Relaxed crystal structures

Fe3Pt4Ag (P4/mmm), relaxed in r2SCAN:
{"group": "P4/mmm", "cell": {"a": 5.605, "c": 3.699}, "sites": [["Ag", "1a", 0, 0, 0], ["Fe", "1c", 0.5, 0.5, 0], ["Fe", "2f", 0, 0.5, 0], ["Pt", "4k", 0.2551, 0.2551, 0.5]]}
